Relaxed structures from a DFT study of As on Ga's site at the Ga core of the 90° Shockley partial in GaAs (F-43m)

They can include metastable forms and reference structures, such as a clean host or a free molecule. Learned potentials proposed many of the starting structures, and made any amorphous part.

The defect in the dipole's cell (As289Ga287, charge +2), relaxed in r2SCAN:
576
Lattice="19.6274 -19.6999 0.0151 21.968 19.6999 -0.0305 0 0 16.0337" pbc="T T T"
Ga 22.699 -15.98 0.022
As 15.674 -13.528 0.009
As 22.616 -13.53 0.006
Ga 17.993 -12.704 0.011
As 10.979 -10.253 0.021
As 17.966 -10.246 0.008
Ga 20.284 -9.429 0.007
As 20.324 -6.972 0.008
As 27.201 -6.994 -0.001
Ga 22.642 -6.154 0.004
Ga 29.505 -6.204 0.019
Ga 8.592 -6.128 0.014
Ga 15.705 -6.141 0.001
As 8.504 -3.659 0.015
As 15.836 -3.684 -0.002
As 22.765 -3.695 0.002
As 29.561 -3.747 0.012
Ga 3.81 -2.867 0.014
Ga 18.197 -2.867 0.002
Ga 25.085 -2.865 -0.006
As 3.48 -0.409 0.048
As 18.534 -0.423 0.003
Ga 1.114 0.423 0
Ga 7.907 0.448 0.048
As 35.44 2.827 0.001
As 7.633 2.904 0.004
As 21.145 2.871 -0.002
As 14.365 3 0.003
Ga 23.476 3.708 -0.006
Ga 37.749 3.715 -0.015
Ga 16.652 3.756 0.005
As 30.6 6.104 0.029
As 16.714 6.188 0.009
As 23.584 6.163 -0.002
Ga 19.01 6.993 -0.001
Ga 25.913 6.974 0.001
Ga 32.935 6.956 -0.002
As 12.136 9.416 -0.011
As 19.026 9.439 0.002
As 25.947 9.437 -0.003
Ga 14.434 10.208 0.028
Ga 21.323 10.266 -0.007
Ga 28.272 10.255 0.008
As 21.283 12.722 -0.013
As 28.245 12.725 -0.008
Ga 16.689 13.464 -0.011
Ga 23.585 13.544 -0.015
Ga 18.847 16.799 -0.024
Ga 30.584 3.618 0.084
As 14.405 12.645 0.068
Ga 31.871 -3.019 0.215
Ga 13.899 0.617 0.276
As 32.427 -0.628 0.724
Ga 11.663 0.619 1.329
As 34.721 -0.618 1.738
Ga 12.179 -6.059 1.945
As 12.248 -3.574 1.861
As 28.789 -0.477 1.948
Ga 24.328 0.425 1.933
As 10.975 2.933 1.913
As 16.976 -16.814 2.007
Ga 19.276 -15.979 2.013
As 19.165 -13.529 2.009
As 26.044 -13.5 1.992
Ga 14.466 -12.742 2.015
Ga 21.467 -12.706 2.011
As 14.464 -10.26 2.009
As 21.436 -10.255 2.007
As 28.306 -10.253 1.991
Ga 30.617 -9.505 2.004
Ga 9.813 -9.392 2.027
Ga 16.798 -9.43 2.014
Ga 23.74 -9.436 2.005
As 30.606 -7.081 2.009
As 16.84 -6.962 2.02
As 23.77 -6.986 2.005
As 9.827 -6.895 2.015
Ga 26.074 -6.176 2.001
Ga 19.178 -6.15 2.013
As 5.021 -3.672 2.023
As 19.307 -3.691 2.019
As 26.166 -3.72 1.998
Ga 35.105 -3.037 2.006
Ga 21.647 -2.86 2.004
Ga 28.47 -2.935 2.013
Ga 14.695 -2.808 1.981
As 21.973 -0.412 1.986
Ga 17.509 0.416 2.034
Ga 39.276 0.435 1.96
As 4.226 2.877 1.997
As 17.722 2.871 2.008
As 24.637 2.872 1.988
Ga 34.149 3.574 2.006
Ga 20.027 3.701 2.005
Ga 27.009 3.668 1.997
Ga 6.471 3.767 1.984
Ga 13.22 3.83 1.978
As 27.088 6.138 1.999
As 34.098 6.075 1.994
As 13.276 6.244 2.007
As 20.131 6.155 2.004
Ga 29.434 6.942 2.039
Ga 8.7 7.022 1.956
Ga 15.583 6.99 2.014
Ga 22.439 6.987 2.002
As 15.585 9.422 2.027
As 22.473 9.446 2
As 29.461 9.431 2.012
Ga 17.875 10.242 2.008
Ga 24.786 10.269 1.999
As 17.834 12.689 2.005
As 24.759 12.732 1.992
Ga 20.118 13.525 1.993
Ga 27.075 13.563 2
As 20.006 15.979 1.979
Ga 22.284 16.818 1.975
As 21.971 19.276 1.968
Ga 32.892 -6.303 2.115
Ga 7.337 -2.799 2.062
As 15.216 -0.398 2.064
Ga 4.641 0.435 2.055
As 31.705 2.771 2.136
As 32.854 -3.873 2.24
As 7.024 -0.34 2.178
Ga 31.032 0.396 2.454
As 11.762 -0.368 3.642
Ga 11.185 -2.755 3.915
As 38.078 -0.428 3.904
Ga 27.644 0.403 3.903
Ga 35.69 0.416 3.873
Ga 9.853 3.813 3.935
As 9.849 6.238 3.945
As 20.43 -16.821 4.014
Ga 22.714 -15.985 4.018
As 15.672 -13.54 4.012
As 22.613 -13.538 4.013
Ga 17.993 -12.713 4.012
Ga 24.901 -12.714 4.01
As 10.978 -10.259 4.024
As 17.969 -10.256 4.012
As 24.864 -10.273 4.01
Ga 27.158 -9.474 4
Ga 13.301 -9.388 4.004
Ga 20.287 -9.436 4.011
As 20.327 -6.981 4.012
As 27.158 -7.044 4.007
As 13.323 -6.898 3.985
Ga 29.467 -6.334 4.012
Ga 22.642 -6.159 4.009
Ga 15.681 -6.109 4.021
Ga 8.668 -6.007 4.025
As 29.459 -3.921 4.001
As 36.237 -3.768 4.029
As 22.762 -3.703 4.005
As 15.78 -3.642 4.032
As 8.695 -3.494 4.027
Ga 3.777 -2.88 4.013
Ga 25.076 -2.879 4
Ga 18.165 -2.847 4.02
As 3.443 -0.423 4.005
As 25.345 -0.425 3.975
Ga 1.122 0.427 3.986
Ga 14.062 0.402 4.049
Ga 20.876 0.421 4.024
As 28.148 2.827 4.024
As 14.291 2.872 3.96
As 21.157 2.871 4.005
As 35.411 2.858 3.992
As 7.572 2.996 3.991
Ga 16.589 3.689 4.005
Ga 23.489 3.702 3.996
Ga 37.746 3.703 3.973
As 16.686 6.141 4.014
As 23.597 6.164 4
Ga 32.936 6.945 4.006
Ga 12.141 7.023 4.007
Ga 18.986 6.963 4.007
Ga 25.926 6.985 4.001
As 12.131 9.446 4.011
As 19.013 9.414 4.007
As 25.968 9.456 3.999
Ga 14.442 10.196 4.039
Ga 21.31 10.25 4.004
Ga 28.298 10.296 4.007
As 21.271 12.706 3.997
As 28.304 12.783 3.996
Ga 16.69 13.482 4.017
Ga 23.57 13.53 3.993
As 23.452 15.986 3.982
Ga 18.851 16.819 3.976
As 18.525 -0.405 4.078
Ga 30.567 3.611 4.131
As 30.594 6.098 4.071
As 14.424 12.624 4.079
Ga 31.668 -3.045 4.243
Ga 8.07 0.609 4.287
As 31.151 -0.641 4.771
Ga 10.31 0.605 5.321
As 28.849 -0.626 5.762
As 34.775 -0.481 5.921
Ga 39.242 0.423 5.921
As 10.946 2.923 5.905
As 16.95 -16.823 6.012
Ga 19.257 -15.99 6.013
As 19.154 -13.537 6.019
As 26.044 -13.501 6.025
Ga 14.503 -12.699 6.016
Ga 21.459 -12.714 6.016
As 21.428 -10.263 6.018
As 28.309 -10.256 6.002
As 14.482 -10.231 6.005
Ga 30.611 -9.481 6.03
Ga 9.813 -9.396 6.028
Ga 16.813 -9.421 6.014
Ga 23.732 -9.45 6.016
As 30.604 -7.054 6.039
As 16.853 -6.961 6.01
As 23.756 -7 6.017
As 9.826 -6.9 6.026
Ga 26.06 -6.206 6.014
Ga 12.173 -6.055 6.007
Ga 19.187 -6.149 6.014
As 26.127 -3.761 6.013
As 4.994 -3.705 6.007
As 19.317 -3.695 6.011
As 12.229 -3.565 6.004
Ga 28.425 -3.03 5.987
Ga 21.655 -2.866 6.011
Ga 35.078 -2.945 6.015
Ga 7.296 -2.821 6.007
As 21.985 -0.419 6.021
Ga 4.461 0.426 6.041
Ga 24.305 0.436 6
As 4.223 2.884 6.008
As 17.7 2.866 6.013
As 24.62 2.881 6.009
Ga 13.239 3.72 5.97
Ga 20.019 3.689 6.006
Ga 26.976 3.697 6.001
Ga 34.23 3.691 6.035
Ga 6.482 3.765 6.005
As 20.125 6.147 6.01
As 13.261 6.165 5.992
As 27.076 6.158 6.013
As 34.151 6.154 6.008
Ga 8.707 7.011 5.961
Ga 15.561 6.962 6.019
Ga 22.437 6.975 6.004
Ga 29.418 6.97 6.047
As 15.577 9.402 6.039
As 22.469 9.433 6.005
As 29.455 9.449 6.02
Ga 17.872 10.221 6.011
Ga 24.783 10.253 6.002
As 17.839 12.666 6.009
As 24.748 12.714 5.996
Ga 20.116 13.528 5.999
Ga 27.062 13.538 5.992
As 20.003 15.986 5.986
Ga 22.283 16.825 5.983
As 21.97 19.285 5.953
Ga 32.9 -6.291 6.092
Ga 14.644 -2.782 6.057
As 6.737 -0.409 6.1
Ga 17.333 0.423 6.074
As 31.906 2.823 6.15
As 32.867 -3.858 6.172
As 14.936 -0.334 6.197
Ga 32.549 0.441 6.457
As 10.201 -0.391 7.633
Ga 10.821 -2.784 7.912
As 25.506 -0.424 7.94
Ga 27.899 0.416 7.898
Ga 35.924 0.391 7.877
Ga 9.879 3.793 7.911
As 20.414 -16.822 8.021
Ga 22.693 -15.98 8.004
As 15.674 -13.528 8.024
As 22.614 -13.53 8.021
Ga 17.992 -12.704 8.024
Ga 24.902 -12.694 8.021
As 10.979 -10.252 8.034
As 17.965 -10.245 8.023
As 24.881 -10.25 8.024
Ga 13.311 -9.415 8.014
Ga 20.284 -9.428 8.021
Ga 27.181 -9.441 8.008
As 20.323 -6.972 8.023
As 27.201 -6.996 8.019
As 13.353 -6.939 7.99
Ga 22.642 -6.154 8.021
Ga 29.505 -6.204 8.037
Ga 8.593 -6.125 8.032
Ga 15.704 -6.14 8.018
As 36.226 -3.796 8.002
As 8.505 -3.658 8.024
As 15.833 -3.683 8.012
As 22.765 -3.694 8.019
As 29.562 -3.748 8.03
Ga 3.802 -2.872 8.018
Ga 18.194 -2.866 8.02
Ga 25.085 -2.865 8.011
As 18.527 -0.422 8.025
As 38.221 -0.437 7.957
Ga 1.082 0.422 8.028
Ga 7.932 0.425 8.049
Ga 20.853 0.422 8.006
As 35.439 2.827 8.017
As 7.639 2.886 7.98
As 21.143 2.87 8.015
As 28.184 2.855 7.982
As 14.365 3.001 8.007
Ga 23.474 3.707 8.012
Ga 37.747 3.714 8
Ga 16.651 3.754 8.018
As 30.6 6.105 8.045
As 9.845 6.216 7.958
As 16.713 6.187 8.024
As 23.583 6.162 8.014
Ga 12.146 6.988 7.99
Ga 19.009 6.992 8.015
Ga 25.912 6.974 8.018
Ga 32.935 6.957 8.013
As 12.135 9.414 8.004
As 19.024 9.437 8.019
As 25.947 9.436 8.013
Ga 14.433 10.207 8.043
Ga 21.321 10.263 8.009
Ga 28.271 10.255 8.025
As 21.279 12.719 8.005
As 28.245 12.724 8.006
Ga 16.688 13.463 8.006
Ga 23.58 13.54 8
As 23.468 15.998 7.99
Ga 18.846 16.798 7.992
As 3.431 -0.419 8.071
Ga 30.584 3.618 8.1
As 14.404 12.644 8.085
Ga 31.872 -3.019 8.232
Ga 13.914 0.619 8.284
As 32.429 -0.628 8.739
Ga 11.655 0.634 9.281
As 34.722 -0.619 9.754
As 12.244 -3.565 9.869
As 10.986 2.94 9.888
Ga 6.464 3.723 9.933
As 16.971 -16.814 10.024
Ga 19.27 -15.976 10.026
As 19.16 -13.527 10.026
As 26.052 -13.534 10.02
Ga 14.466 -12.743 10.03
Ga 21.46 -12.702 10.02
As 14.464 -10.26 10.024
As 21.434 -10.253 10.023
As 28.305 -10.266 10.009
Ga 30.615 -9.512 10.018
Ga 9.816 -9.399 10.043
Ga 16.798 -9.431 10.03
Ga 23.738 -9.435 10.024
As 30.604 -7.086 10.026
As 16.84 -6.963 10.036
As 23.769 -6.985 10.023
As 9.831 -6.902 10.027
Ga 19.178 -6.151 10.03
Ga 26.074 -6.177 10.019
Ga 12.181 -6.056 9.963
As 5.02 -3.663 10.037
As 19.308 -3.691 10.035
As 26.167 -3.721 10.016
Ga 35.103 -3.039 10.023
Ga 21.646 -2.859 10.02
Ga 28.47 -2.936 10.03
Ga 14.694 -2.816 9.998
As 28.79 -0.478 9.965
As 21.972 -0.411 10.004
Ga 24.328 0.425 9.95
Ga 39.257 0.433 9.982
As 4.2 2.898 10.009
As 17.718 2.87 10.024
As 24.637 2.872 10.005
Ga 34.149 3.574 10.022
Ga 20.026 3.7 10.023
Ga 27.009 3.668 10.014
Ga 13.232 3.835 9.982
As 27.088 6.138 10.016
As 34.098 6.075 10.009
As 13.275 6.246 10.017
As 20.13 6.155 10.02
Ga 8.704 7.006 9.958
Ga 15.584 6.99 10.028
Ga 22.439 6.988 10.019
As 15.583 9.422 10.043
As 22.474 9.447 10.016
As 29.462 9.43 10.028
Ga 17.874 10.241 10.025
Ga 24.788 10.27 10.015
As 17.831 12.687 10.022
As 24.761 12.735 10.008
Ga 20.116 13.522 10.011
Ga 27.079 13.563 10.011
As 20.001 15.976 9.997
Ga 22.278 16.816 9.992
As 21.944 19.273 9.992
Ga 32.889 -6.306 10.132
Ga 7.358 -2.85 10.089
As 15.202 -0.404 10.086
Ga 17.501 0.416 10.06
Ga 4.533 0.465 10.077
Ga 29.435 6.94 10.056
As 6.94 -0.352 10.18
As 31.706 2.771 10.153
As 32.852 -3.875 10.256
Ga 31.033 0.395 10.47
As 11.712 -0.369 11.639
Ga 11.198 -2.774 11.936
As 38.068 -0.43 11.927
Ga 27.646 0.403 11.919
Ga 35.683 0.415 11.892
Ga 9.896 3.787 11.906
As 20.422 -16.816 12.03
Ga 22.698 -15.961 12.032
As 15.67 -13.54 12.029
As 22.604 -13.524 12.029
Ga 17.99 -12.713 12.029
Ga 24.898 -12.722 12.022
As 10.98 -10.264 12.041
As 17.967 -10.256 12.029
As 24.866 -10.28 12.025
Ga 27.159 -9.48 12.015
Ga 13.303 -9.392 12.02
Ga 20.285 -9.436 12.028
As 20.327 -6.981 12.028
As 27.158 -7.049 12.023
As 13.327 -6.901 11.999
Ga 29.467 -6.337 12.029
Ga 22.641 -6.156 12.025
Ga 15.685 -6.112 12.039
Ga 8.672 -6.042 12.04
As 29.459 -3.923 12.018
As 36.233 -3.771 12.046
As 22.762 -3.701 12.021
As 15.784 -3.645 12.049
As 8.717 -3.518 12.04
Ga 3.777 -2.885 12.031
Ga 25.076 -2.878 12.016
Ga 18.168 -2.849 12.037
As 3.403 -0.429 12.028
As 25.347 -0.425 11.991
Ga 1.087 0.431 12.007
Ga 20.877 0.422 12.042
As 28.148 2.827 12.041
As 14.287 2.875 11.973
As 21.157 2.872 12.022
As 35.41 2.858 12.01
As 7.578 2.992 12.019
Ga 16.594 3.689 12.023
Ga 23.49 3.703 12.013
Ga 37.744 3.703 11.991
As 16.684 6.141 12.03
As 9.837 6.215 11.96
As 23.597 6.165 12.017
Ga 32.937 6.941 12.023
Ga 12.138 7.009 12.019
Ga 18.987 6.963 12.024
Ga 25.926 6.985 12.017
As 12.124 9.435 12.027
As 19.013 9.414 12.023
As 25.969 9.457 12.016
Ga 21.311 10.25 12.021
Ga 28.299 10.292 12.024
As 21.272 12.706 12.014
As 28.302 12.782 12.012
Ga 16.686 13.478 12.034
Ga 23.572 13.529 12.01
As 23.451 15.985 11.999
Ga 18.846 16.817 11.994
As 18.524 -0.407 12.098
Ga 14.049 0.409 12.066
Ga 30.567 3.609 12.148
As 30.594 6.096 12.088
Ga 14.437 10.189 12.055
As 14.419 12.618 12.095
As 8.084 0.59 12.215
Ga 31.668 -3.047 12.26
As 31.152 -0.642 12.787
Ga 10.659 0.623 13.552
As 28.849 -0.626 13.779
As 34.773 -0.482 13.941
Ga 39.235 0.423 13.942
As 10.942 2.989 13.942
As 16.95 -16.822 14.03
Ga 19.257 -15.987 14.035
As 19.151 -13.535 14.037
As 26.048 -13.515 14.031
Ga 14.503 -12.701 14.034
Ga 21.454 -12.711 14.04
As 21.426 -10.261 14.036
As 28.308 -10.264 14.018
As 14.482 -10.233 14.022
Ga 30.611 -9.485 14.048
Ga 9.816 -9.404 14.046
Ga 16.813 -9.423 14.032
Ga 23.73 -9.446 14.028
As 16.855 -6.963 14.028
As 23.755 -6.998 14.031
As 9.83 -6.909 14.046
Ga 19.189 -6.151 14.031
Ga 26.059 -6.206 14.029
Ga 12.178 -6.07 14.024
As 26.127 -3.761 14.029
As 5.008 -3.682 14.027
As 19.319 -3.697 14.028
As 12.241 -3.576 14.021
Ga 28.425 -3.03 14.003
Ga 7.334 -2.852 14.001
Ga 21.656 -2.865 14.028
Ga 35.076 -2.946 14.033
As 6.758 -0.376 14.047
As 21.989 -0.419 14.036
Ga 24.308 0.437 14.015
Ga 4.435 0.464 14.024
As 4.205 2.907 14.023
As 17.699 2.868 14.033
As 24.621 2.881 14.026
Ga 13.278 3.736 13.994
Ga 20.021 3.691 14.024
Ga 26.977 3.697 14.018
As 20.127 6.149 14.027
As 13.26 6.175 14.013
As 27.077 6.158 14.029
As 34.151 6.153 14.026
Ga 8.71 7.002 13.985
Ga 15.566 6.965 14.037
Ga 22.439 6.978 14.021
As 22.473 9.438 14.022
As 29.455 9.447 14.037
Ga 17.872 10.221 14.028
Ga 24.788 10.26 14.02
As 17.839 12.666 14.025
As 24.757 12.724 14.012
Ga 20.116 13.528 14.016
Ga 27.074 13.548 14.013
As 20.003 15.986 14.002
Ga 22.283 16.825 14.002
As 21.963 19.285 13.979
As 30.603 -7.058 14.056
Ga 32.898 -6.293 14.109
Ga 14.655 -2.783 14.075
Ga 17.331 0.425 14.091
Ga 34.229 3.691 14.053
Ga 6.468 3.75 14.082
Ga 29.419 6.968 14.064
As 15.576 9.403 14.056
As 32.866 -3.86 14.189
As 14.925 -0.33 14.213
As 31.905 2.823 14.167
Ga 32.547 0.441 14.476
As 10.181 -0.421 15.708
Ga 10.835 -2.831 15.933
Ga 27.899 0.416 15.914
Ga 35.924 0.392 15.896
As 20.42 -16.822 16.038
Ga 24.901 -12.686 16.034
As 24.88 -10.244 16.03
Ga 13.312 -9.419 16.031
Ga 27.182 -9.439 16.023
As 13.356 -6.944 16.009
As 36.227 -3.795 16.019
As 25.507 -0.424 15.956
As 38.221 -0.437 15.979
Ga 20.858 0.422 16.019
As 28.184 2.855 15.999
Ga 9.873 3.803 15.988
As 9.845 6.224 15.987
Ga 12.148 6.991 16.019
As 23.475 16.002 16.005
